Relaxed structures: Cmc21 BaZnF4(010) on Cmc21 Sr2Nb2O7(010)

3 cells of BaZnF4(010) on 3 of Sr2Nb2O7(010), with [10-1] along [10-1]; the film is strained by −2.4% and −4.5% in the plane and +3.9% along its normal. The learned potential PET-MAD placed the film on the substrate, for up to three pairs of terminations. DFT then relaxed up to 6 Å on each side of the interface, with the rest of the substrate held and the rest of the film rigid, and the same atoms of each slab alone.

The interface (18 Ba, 72 F, 24 Nb, 84 O, 24 Sr and 18 Zn atoms), relaxed in r2SCAN+rVV10:
240
Lattice="3.9609 5.7132 0 -7.9218 5.7132 0 0 0 61.44" pbc="T T F"
O 0.003 1.044 6.918
O -3.958 6.757 6.918
O 0.003 6.757 6.918
O -3.958 3.892 7.296
O 0.003 3.892 7.296
O -3.958 9.605 7.296
Sr -1.979 2.408 7.607
Sr -5.94 8.121 7.607
Sr -1.979 8.121 7.607
Nb -3.956 5.456 8.19
Nb 0.005 5.456 8.19
Nb -3.956 11.169 8.19
O -5.94 5.666 8.572
O -1.979 5.666 8.572
O 1.982 5.666 8.572
O 0.002 1.749 9.599
O -3.959 7.462 9.599
O 0.002 7.462 9.599
O -3.959 4.607 10.144
O 0.002 4.607 10.144
O -3.959 10.32 10.144
Nb -3.949 2.877 11.054
Nb 0.012 2.877 11.054
Nb -3.949 8.59 11.054
Sr -5.936 5.734 11.206
Sr -1.975 5.734 11.206
Sr 1.986 5.734 11.206
O -1.979 2.993 11.289
O 1.982 2.993 11.289
O -1.979 8.706 11.289
O 0 1.424 12.395
O -3.961 7.137 12.395
O 0 7.137 12.395
O -3.961 4.28 12.811
O 0 4.28 12.811
O -3.961 9.994 12.811
O -5.941 5.855 13.906
O -1.98 5.855 13.906
O 1.981 5.855 13.906
Sr -1.98 2.875 13.981
Sr 1.981 2.875 13.981
Sr -1.98 8.588 13.981
Nb 0 0.006 14.157
Nb -3.961 5.72 14.157
Nb 0 5.72 14.157
O 0 1.74 15.075
O -3.961 7.453 15.075
O 0 7.453 15.075
O -3.961 4.558 15.578
O 0 4.558 15.578
O -3.961 10.271 15.578
O -1.98 2.883 16.63
O 1.981 2.883 16.63
O -1.98 8.596 16.63
Nb 0 2.689 16.933
Nb -3.961 8.402 16.933
Nb 0 8.402 16.933
O 0 1.18 17.944
O -3.961 6.893 17.944
O 0 6.893 17.944
Sr -5.941 5.352 18.101
Sr -1.98 5.352 18.101
Sr 1.981 5.352 18.101
O -3.961 3.9 18.346
O 0 3.899 18.346
O -3.961 9.613 18.346
O -5.941 6.756 20.187
O -1.981 6.756 20.187
O 1.981 6.756 20.187
Sr 0 2.495 20.432
Sr -3.961 8.209 20.432
Sr 0 8.209 20.432
O -1.98 4.036 20.588
O 1.981 4.036 20.588
O -1.98 9.749 20.588
Nb -5.941 5.546 21.6
Nb -1.98 5.546 21.6
Nb 1.981 5.546 21.6
O 0 0.026 21.902
O -3.961 5.739 21.902
O 0 5.739 21.902
O -1.981 1.701 22.955
O -5.941 7.414 22.955
O -1.981 7.414 22.955
O -5.941 4.597 23.458
O -1.98 4.597 23.458
O 1.981 4.597 23.458
Nb -1.98 2.863 24.375
Nb 1.981 2.863 24.375
Nb -1.98 8.576 24.375
Sr 0 0.018 24.552
O -3.961 2.999 24.627
O 0 2.998 24.627
Sr -3.961 5.731 24.552
Sr 0 5.731 24.552
O -3.961 8.712 24.627
O -5.941 7.137 25.721
O -1.98 7.137 25.721
O 1.981 7.137 25.721
O -1.98 4.28 26.137
O 1.981 4.28 26.137
O -1.98 9.994 26.137
O -0.003 0.126 27.223
O 0.006 5.869 27.236
Sr -3.937 2.857 27.316
O -3.968 5.88 27.26
Sr -3.986 8.605 27.332
Sr -0.009 2.894 27.367
Nb -5.959 5.734 27.456
Nb -1.969 5.734 27.458
Nb 1.98 5.716 27.505
O -2.016 7.46 28.381
O -1.922 1.698 28.466
O -5.958 7.434 28.455
O 1.957 4.484 28.865
O -5.881 4.566 28.882
O -2.036 4.565 28.874
O 0.005 8.482 29.849
O -3.931 8.603 30.005
O -0.048 2.92 30.163
Nb -1.971 8.362 30.274
Nb -5.972 8.477 30.325
Nb -2.045 2.599 30.402
Sr -3.967 5.446 30.441
O -2.012 6.805 31.171
O -5.857 6.923 31.285
O 1.93 6.809 31.407
O -2.317 3.944 31.644
O -1.736 9.648 31.6
O 2.077 3.94 31.716
Sr -3.822 11.066 31.685
Sr -0.164 5.249 31.793
F -6.223 5.623 33.661
F -0.603 6.857 33.785
Ba -4.281 3.835 33.866
F 0.406 4.076 33.861
F 3.276 4.788 34.048
Ba -5.388 8.007 34.065
F -3.394 6.257 34.177
F -2.052 2.813 34.379
F -2.721 8.819 35.055
Ba 1.471 6.175 35.234
F 0.165 1.398 35.337
Zn -1.961 6.877 35.341
Zn -3.162 10.825 35.359
Zn -0.545 3.344 35.453
F -1.027 5.202 36.053
F -5.444 5.603 36.245
F 1.303 3.676 36.272
F -0.362 7.866 36.287
F -4.198 10.556 37.042
F -1.508 2.684 37.115
F -2.883 6.806 37.109
F 1.297 6.03 37.905
Zn 2.053 4.105 38.046
Zn -4.575 6.061 37.972
F -5.245 7.936 38.046
Zn 0.666 8.024 38.019
F -3.878 4.194 38.058
Ba -1.448 5.057 38.895
Ba -2.751 8.85 38.929
Ba -0.112 1.235 38.964
F 0.648 3.642 39.295
F -5.953 5.546 39.295
F -0.672 7.45 39.295
F -2.172 2.655 39.675
F 3.11 4.559 39.675
F -3.492 6.464 39.675
F 1.128 1.708 41.19
F -0.192 5.516 41.19
F -1.513 9.325 41.19
F -2.653 4.594 41.573
F 2.629 6.498 41.573
F -3.973 8.402 41.573
Ba 1.86 4.096 41.955
Ba -4.742 6 41.955
Ba 0.539 7.905 41.955
Zn 0.047 1.311 42.854
Zn -1.273 5.12 42.854
Zn -2.594 8.929 42.854
F -0.611 3.213 42.991
F -1.931 7.022 42.991
F -3.252 10.83 42.991
F -4.811 3.844 43.711
F 0.47 5.748 43.711
F -6.132 7.653 43.711
F -0.851 0.99 44.597
F -2.172 4.799 44.597
F -3.492 8.608 44.597
F 2.029 4.163 45.316
F -4.573 6.068 45.316
F 0.708 7.972 45.316
Zn -3.914 4.166 45.454
Zn 1.367 6.071 45.454
Zn -5.235 7.975 45.454
Ba -0.78 3.142 46.352
Ba -2.101 6.951 46.352
Ba -3.421 10.759 46.352
F -0.012 5.546 46.737
F -6.614 7.451 46.737
F -1.332 9.355 46.737
F -2.832 4.559 47.117
F 2.449 6.464 47.117
F -4.152 8.368 47.117
F 0.468 3.612 48.632
F -6.134 5.516 48.632
F -0.852 7.421 48.632
F -1.993 2.689 49.015
F -3.313 6.498 49.015
F -4.633 10.307 49.015
Ba -4.082 4.096 49.396
Ba 1.2 6 49.396
Ba -5.402 7.905 49.396
Zn -0.608 3.211 50.274
Zn -1.928 7.02 50.274
Zn -3.249 10.829 50.274
F 0.043 1.302 50.452
F -1.277 5.11 50.452
F -2.597 8.919 50.452
F 1.078 3.819 51.206
F -5.524 5.723 51.206
F -0.242 7.627 51.206
F -1.635 2.847 51.926
F -2.955 6.656 51.926
F -4.275 10.465 51.926
F -3.985 4.136 52.773
F 1.296 6.04 52.773
F -5.305 7.945 52.773
Zn 1.974 4.144 53.003
Zn -4.627 6.048 53.003
Zn 0.654 7.952 53.003
Ba -0.147 1.23 53.576
Ba -1.468 5.038 53.576
Ba -2.788 8.847 53.576
F 0.53 3.606 54.167
F -6.072 5.51 54.167
F -0.791 7.414 54.167
F -2.108 2.676 54.498
F 3.173 4.581 54.498
F -3.429 6.485 54.498

The strained slab of Cmc21 BaZnF4(010) alone (18 Ba, 72 F and 18 Zn atoms), relaxed in r2SCAN+rVV10:
108
Lattice="3.9609 5.7132 0 -7.9218 5.7132 0 0 0 34.56" pbc="T T F"
F 0.521 3.618 6.94
F -6.082 5.529 6.933
F -0.797 7.422 6.933
F -2.124 2.639 7.27
F -3.446 6.449 7.266
F -4.767 10.262 7.268
Ba -4.123 4.076 7.857
Ba 1.162 5.982 7.873
Ba -5.437 7.889 7.872
Zn -0.679 3.182 8.428
Zn -1.999 6.989 8.426
Zn -3.319 10.801 8.425
F -0.035 1.27 8.671
F -1.358 5.078 8.667
F -2.679 8.886 8.654
F 0.988 3.783 9.518
F -5.609 5.682 9.516
F -0.332 7.595 9.517
F -1.585 2.851 10.219
F -2.907 6.665 10.218
F -4.223 10.465 10.216
F -3.932 4.15 10.982
F 1.348 6.053 10.974
F -5.258 7.955 10.978
Zn 2.019 4.154 11.171
Zn -4.583 6.058 11.17
Zn 0.698 7.963 11.171
Ba -0.124 1.233 11.999
Ba -1.446 5.041 12.001
Ba -2.765 8.85 12.004
F 0.632 3.633 12.425
F -5.969 5.537 12.425
F -0.688 7.441 12.425
F -2.188 2.646 12.805
F 3.094 4.55 12.805
F -3.508 6.455 12.805
F 1.112 1.699 14.32
F -0.208 5.507 14.32
F -1.528 9.316 14.32
F -2.669 4.585 14.702
F 2.613 6.489 14.702
F -3.989 8.393 14.702
Ba 1.844 4.087 15.084
Ba -4.758 5.991 15.084
Ba 0.523 7.896 15.084
Zn 0.031 1.302 15.983
Zn -1.289 5.111 15.983
Zn -2.609 8.92 15.983
F -0.627 3.204 16.12
F -1.947 7.013 16.12
F -3.268 10.821 16.12
F -4.827 3.835 16.84
F 0.454 5.739 16.84
F -6.147 7.644 16.84
F -0.867 0.981 17.726
F -2.187 4.79 17.726
F -3.508 8.599 17.726
F 2.013 4.154 18.446
F -4.589 6.059 18.446
F 0.692 7.963 18.446
Zn -3.93 4.157 18.583
Zn 1.351 6.062 18.583
Zn -5.25 7.966 18.583
Ba -0.796 3.133 19.481
Ba -2.117 6.942 19.481
Ba -3.437 10.75 19.481
F -0.028 5.537 19.866
F -6.629 7.441 19.866
F -1.348 9.346 19.866
F -2.848 4.55 20.246
F 2.434 6.455 20.246
F -4.168 8.359 20.246
F 0.452 3.603 21.761
F -6.15 5.507 21.761
F -0.868 7.412 21.761
F -2.008 2.68 22.144
F -3.329 6.489 22.144
F -4.649 10.298 22.144
Ba -4.098 4.087 22.526
Ba 1.184 5.991 22.526
Ba -5.418 7.896 22.526
Zn -0.624 3.202 23.403
Zn -1.944 7.011 23.403
Zn -3.264 10.82 23.403
F 0.028 1.293 23.582
F -1.293 5.101 23.582
F -2.613 8.91 23.582
F 1.062 3.81 24.336
F -5.539 5.714 24.336
F -0.258 7.618 24.336
F -1.65 2.838 25.056
F -2.971 6.647 25.056
F -4.291 10.456 25.056
F -4.001 4.127 25.903
F 1.28 6.031 25.903
F -5.321 7.936 25.903
Zn 1.958 4.135 26.132
Zn -4.643 6.039 26.132
Zn 0.638 7.943 26.132
Ba -0.163 1.22 26.705
Ba -1.483 5.029 26.705
Ba -2.804 8.838 26.705
F 0.514 3.596 27.296
F -6.088 5.501 27.296
F -0.807 7.405 27.296
F -2.124 2.667 27.627
F 3.157 4.572 27.627
F -3.445 6.476 27.627
